Relaxed structures from a DFT study of aniline adsorbed on Ge(100)-(2×1), with one H on each dimer atom

They can include metastable forms and reference structures, such as a clean host or a free molecule. Learned potentials proposed many of the starting structures, and made any amorphous part.

A slab (C6Ge56H31N), relaxed in r2SCAN+rVV10 with the first 32 atoms held:
94
Lattice="11.3135 0 0 0 11.3135 0 0 0 32" pbc="T T F"
H 3.677 0.849 5.007
H 9.331 0.846 5
H 4.808 1.98 5.007
H 10.467 1.982 5
H 0.846 3.674 5
H 6.505 3.677 5.007
H 1.982 4.811 5
H 7.637 4.808 5.007
H 3.674 6.503 5
H 9.334 6.505 5.007
H 4.811 7.639 5
H 10.465 7.637 5.007
H 0.849 9.334 5.007
H 6.503 9.331 5
H 1.98 10.465 5.007
H 7.639 10.467 5
Ge 2.828 0 5.937
Ge 8.485 0 5.937
Ge 0 2.828 5.937
Ge 5.657 2.828 5.937
Ge 2.828 5.657 5.937
Ge 8.485 5.657 5.937
Ge 0 8.485 5.937
Ge 5.657 8.485 5.937
Ge 1.414 1.414 7.352
Ge 7.071 1.414 7.352
Ge 4.243 4.243 7.352
Ge 9.899 4.243 7.352
Ge 1.414 7.071 7.352
Ge 7.071 7.071 7.352
Ge 4.243 9.899 7.352
Ge 9.899 9.899 7.352
Ge 11.291 0.021 8.758
Ge 8.507 2.803 8.757
Ge 2.807 2.851 8.758
Ge 0.021 5.638 8.758
Ge 5.635 5.679 8.758
Ge 2.849 8.463 8.758
Ge 8.464 8.508 8.759
Ge 5.682 11.291 8.758
Ge 4.247 1.416 10.081
Ge 7.072 4.24 10.08
Ge 9.902 7.075 10.088
Ge 1.41 9.896 10.085
Ge 9.895 1.408 10.254
Ge 1.414 4.245 10.251
Ge 4.244 7.074 10.251
Ge 7.074 9.902 10.257
Ge 5.66 2.829 11.448
Ge 8.486 5.654 11.438
Ge 2.833 11.311 11.435
Ge 11.305 8.495 11.458
Ge 11.31 2.827 11.702
Ge 2.828 5.663 11.709
Ge 5.662 8.484 11.712
Ge 8.488 11.309 11.729
Ge 1.496 1.331 12.981
Ge 6.992 1.498 13.012
Ge 4.326 4.169 12.996
Ge 9.822 4.325 12.995
Ge 7.164 6.99 12.995
Ge 1.331 7.154 13.002
Ge 9.97 9.812 13.036
Ge 4.16 9.978 12.999
Ge 5.105 0.546 14.246
Ge 3.344 2.31 14.244
Ge 7.952 3.374 14.255
Ge 6.186 5.138 14.256
Ge 10.786 6.183 14.259
Ge 9.016 7.934 14.278
Ge 2.299 9.017 14.261
Ge 0.54 10.789 14.252
H 5.445 0.191 15.707
H 2.967 2.675 15.691
H 8.328 3.018 15.708
H 5.814 5.512 15.702
H 11.167 5.794 15.698
H 8.619 8.248 15.72
H 2.678 8.648 15.707
H 0.216 11.209 15.695
H 7.619 0.604 16.392
N 8.501 0.12 16.462
H 9.277 0.755 16.561
H 6.394 9.993 17.178
C 8.515 10.328 17.302
C 7.335 9.626 17.574
H 10.64 10.38 17.63
C 9.72 9.841 17.822
C 7.368 8.458 18.321
H 6.443 7.927 18.514
C 9.742 8.668 18.564
C 8.57 7.962 18.814
H 10.687 8.306 18.951
H 8.592 7.048 19.393

A slab (C6Ge56H31N), relaxed in r2SCAN+rVV10 with the first 32 atoms held:
94
Lattice="11.3135 0 0 0 11.3135 0 0 0 32" pbc="T T F"
H 3.677 0.849 5.007
H 9.331 0.846 5
H 4.808 1.98 5.007
H 10.467 1.982 5
H 0.846 3.674 5
H 6.505 3.677 5.007
H 1.982 4.811 5
H 7.637 4.808 5.007
H 3.674 6.503 5
H 9.334 6.505 5.007
H 4.811 7.639 5
H 10.465 7.637 5.007
H 0.849 9.334 5.007
H 6.503 9.331 5
H 1.98 10.465 5.007
H 7.639 10.467 5
Ge 2.828 0 5.937
Ge 8.485 0 5.937
Ge 0 2.828 5.937
Ge 5.657 2.828 5.937
Ge 2.828 5.657 5.937
Ge 8.485 5.657 5.937
Ge 0 8.485 5.937
Ge 5.657 8.485 5.937
Ge 1.414 1.414 7.352
Ge 7.071 1.414 7.352
Ge 4.243 4.243 7.352
Ge 9.899 4.243 7.352
Ge 1.414 7.071 7.352
Ge 7.071 7.071 7.352
Ge 4.243 9.899 7.352
Ge 9.899 9.899 7.352
Ge 11.292 0.02 8.758
Ge 8.507 2.806 8.758
Ge 2.807 2.852 8.757
Ge 0.023 5.635 8.759
Ge 5.633 5.679 8.756
Ge 2.85 8.463 8.758
Ge 8.466 8.506 8.758
Ge 5.68 11.291 8.759
Ge 4.244 1.417 10.083
Ge 7.069 4.243 10.08
Ge 9.902 7.072 10.086
Ge 1.413 9.897 10.085
Ge 9.901 1.413 10.252
Ge 1.416 4.242 10.255
Ge 4.241 7.069 10.254
Ge 7.074 9.899 10.253
Ge 2.827 0.003 11.44
Ge 5.66 2.829 11.446
Ge 8.482 5.657 11.439
Ge 0.005 8.481 11.453
Ge 11.312 2.829 11.712
Ge 2.827 5.658 11.718
Ge 5.66 8.482 11.708
Ge 8.491 11.311 11.714
Ge 1.494 1.33 13.002
Ge 6.996 1.498 13.002
Ge 4.33 4.163 13.006
Ge 9.818 4.332 12.992
Ge 7.159 6.992 13
Ge 1.326 7.142 13.018
Ge 9.983 9.812 13.008
Ge 4.163 9.982 12.988
Ge 3.37 2.286 14.249
Ge 2.304 9.018 14.249
Ge 5.135 0.522 14.253
Ge 7.966 3.359 14.26
Ge 6.202 5.124 14.259
Ge 10.774 6.178 14.272
Ge 9.021 7.948 14.267
Ge 0.534 10.78 14.266
H 5.501 0.146 15.699
H 3.006 2.648 15.702
H 8.342 2.987 15.704
H 5.835 5.501 15.707
H 11.124 5.766 15.699
H 8.635 8.327 15.707
H 2.717 8.669 15.691
H 0.167 11.155 15.712
H 3.411 4.878 16.46
H 3.465 6.553 16.569
N 3.141 5.694 16.986
H 1.613 3.567 17.392
C 1.842 5.705 17.468
C 1.14 4.508 17.654
H 1.761 7.841 17.71
C 1.222 6.908 17.829
C 11.163 4.521 18.162
H 10.636 3.582 18.292
C 11.243 6.909 18.333
C 10.541 5.719 18.499
H 10.781 7.852 18.6
H 9.533 5.725 18.892

A slab (C6Ge56H31N), relaxed in r2SCAN+rVV10 with the first 32 atoms held:
94
Lattice="11.3135 0 0 0 11.3135 0 0 0 32" pbc="T T F"
H 3.677 0.849 5.007
H 9.331 0.846 5
H 4.808 1.98 5.007
H 10.467 1.982 5
H 0.846 3.674 5
H 6.505 3.677 5.007
H 1.982 4.811 5
H 7.637 4.808 5.007
H 3.674 6.503 5
H 9.334 6.505 5.007
H 4.811 7.639 5
H 10.465 7.637 5.007
H 0.849 9.334 5.007
H 6.503 9.331 5
H 1.98 10.465 5.007
H 7.639 10.467 5
Ge 2.828 0 5.937
Ge 8.485 0 5.937
Ge 0 2.828 5.937
Ge 5.657 2.828 5.937
Ge 2.828 5.657 5.937
Ge 8.485 5.657 5.937
Ge 0 8.485 5.937
Ge 5.657 8.485 5.937
Ge 1.414 1.414 7.352
Ge 7.071 1.414 7.352
Ge 4.243 4.243 7.352
Ge 9.899 4.243 7.352
Ge 1.414 7.071 7.352
Ge 7.071 7.071 7.352
Ge 4.243 9.899 7.352
Ge 9.899 9.899 7.352
Ge 11.29 0.022 8.759
Ge 8.505 2.807 8.758
Ge 2.807 2.851 8.758
Ge 0.024 5.635 8.756
Ge 5.634 5.679 8.759
Ge 2.85 8.462 8.757
Ge 8.463 8.508 8.758
Ge 5.678 11.293 8.758
Ge 4.244 1.416 10.084
Ge 7.068 4.241 10.085
Ge 9.901 7.07 10.08
Ge 1.413 9.896 10.082
Ge 9.895 1.414 10.253
Ge 1.415 4.244 10.253
Ge 4.24 7.071 10.255
Ge 7.069 9.9 10.253
Ge 8.487 5.656 11.438
Ge 11.31 8.484 11.446
Ge 2.829 11.309 11.439
Ge 5.651 2.832 11.453
Ge 8.479 0.002 11.714
Ge 11.31 2.831 11.707
Ge 2.829 5.655 11.718
Ge 5.658 8.483 11.711
Ge 1.493 1.33 12.986
Ge 6.987 1.501 13.008
Ge 4.33 4.171 13.017
Ge 9.811 4.321 13
Ge 7.151 6.981 12.991
Ge 1.326 7.149 13.005
Ge 9.974 9.815 13.002
Ge 4.162 9.982 13.002
Ge 3.352 2.294 14.247
Ge 2.286 9.026 14.249
Ge 5.122 0.533 14.265
Ge 7.949 3.365 14.267
Ge 6.196 5.135 14.272
Ge 10.768 6.189 14.259
Ge 9.003 7.954 14.259
Ge 0.522 10.79 14.252
H 5.489 0.159 15.712
H 2.936 2.641 15.689
H 8.335 2.986 15.707
H 5.845 5.546 15.699
H 11.133 5.812 15.707
H 8.627 8.326 15.703
H 2.65 8.663 15.702
H 0.156 11.168 15.698
H 2.23 6.408 16.453
H 2.177 4.732 16.555
N 2.501 5.589 16.976
H 4.027 7.715 17.391
C 3.799 5.577 17.458
C 4.5 6.774 17.65
H 3.881 3.44 17.694
C 4.42 4.374 17.815
C 5.79 6.76 18.159
C 5.712 4.372 18.32
H 6.317 7.698 18.292
C 6.412 5.561 18.492
H 6.174 3.427 18.584
H 7.421 5.554 18.885

A slab (C6Ge56H31N), relaxed in r2SCAN+rVV10 with the first 32 atoms held:
94
Lattice="11.3135 0 0 0 11.3135 0 0 0 32" pbc="T T F"
H 3.677 0.849 5.007
H 9.331 0.846 5
H 4.808 1.98 5.007
H 10.467 1.982 5
H 0.846 3.674 5
H 6.505 3.677 5.007
H 1.982 4.811 5
H 7.637 4.808 5.007
H 3.674 6.503 5
H 9.334 6.505 5.007
H 4.811 7.639 5
H 10.465 7.637 5.007
H 0.849 9.334 5.007
H 6.503 9.331 5
H 1.98 10.465 5.007
H 7.639 10.467 5
Ge 2.828 0 5.937
Ge 8.485 0 5.937
Ge 0 2.828 5.937
Ge 5.657 2.828 5.937
Ge 2.828 5.657 5.937
Ge 8.485 5.657 5.937
Ge 0 8.485 5.937
Ge 5.657 8.485 5.937
Ge 1.414 1.414 7.352
Ge 7.071 1.414 7.352
Ge 4.243 4.243 7.352
Ge 9.899 4.243 7.352
Ge 1.414 7.071 7.352
Ge 7.071 7.071 7.352
Ge 4.243 9.899 7.352
Ge 9.899 9.899 7.352
Ge 11.29 0.022 8.758
Ge 8.506 2.806 8.758
Ge 2.807 2.851 8.758
Ge 0.024 5.634 8.756
Ge 5.635 5.677 8.759
Ge 2.85 8.461 8.758
Ge 8.463 8.509 8.758
Ge 5.679 11.293 8.758
Ge 4.244 1.416 10.085
Ge 7.069 4.24 10.086
Ge 9.902 7.071 10.078
Ge 1.412 9.898 10.081
Ge 9.897 1.414 10.255
Ge 1.414 4.242 10.255
Ge 4.241 7.068 10.254
Ge 7.071 9.903 10.253
Ge 8.49 5.657 11.435
Ge -0.001 8.485 11.445
Ge 2.827 11.311 11.439
Ge 5.654 2.828 11.455
Ge 8.483 0.003 11.72
Ge 11.311 2.829 11.713
Ge 2.828 5.653 11.717
Ge 5.658 8.485 11.705
Ge 1.497 1.33 12.996
Ge 6.99 1.503 13.018
Ge 4.33 4.166 13.015
Ge 9.81 4.324 13.001
Ge 7.155 6.986 12.984
Ge 1.329 7.151 13.004
Ge 9.98 9.815 13.005
Ge 4.16 9.978 12.993
Ge 5.122 0.523 14.26
Ge 3.359 2.292 14.259
Ge 7.943 3.379 14.272
Ge 6.184 5.152 14.268
Ge 10.776 6.187 14.259
Ge 9.008 7.951 14.257
Ge 2.3 9.014 14.258
Ge 0.535 10.78 14.257
H 5.483 0.101 15.698
H 2.948 2.649 15.701
H 8.366 2.994 15.7
H 5.797 5.6 15.678
H 11.152 5.81 15.704
H 8.624 8.324 15.701
H 2.682 8.64 15.702
H 0.161 11.161 15.702
N 5.7 2.601 17.24
H 4.836 2.091 17.335
H 6.509 2.035 17.439
H 3.573 4.119 17.672
C 5.709 3.886 17.766
C 4.515 4.603 17.905
H 7.848 3.975 17.977
C 6.917 4.522 18.073
C 4.538 5.93 18.306
H 3.603 6.471 18.397
C 6.927 5.852 18.47
C 5.741 6.57 18.582
H 7.874 6.33 18.691
H 5.755 7.609 18.887
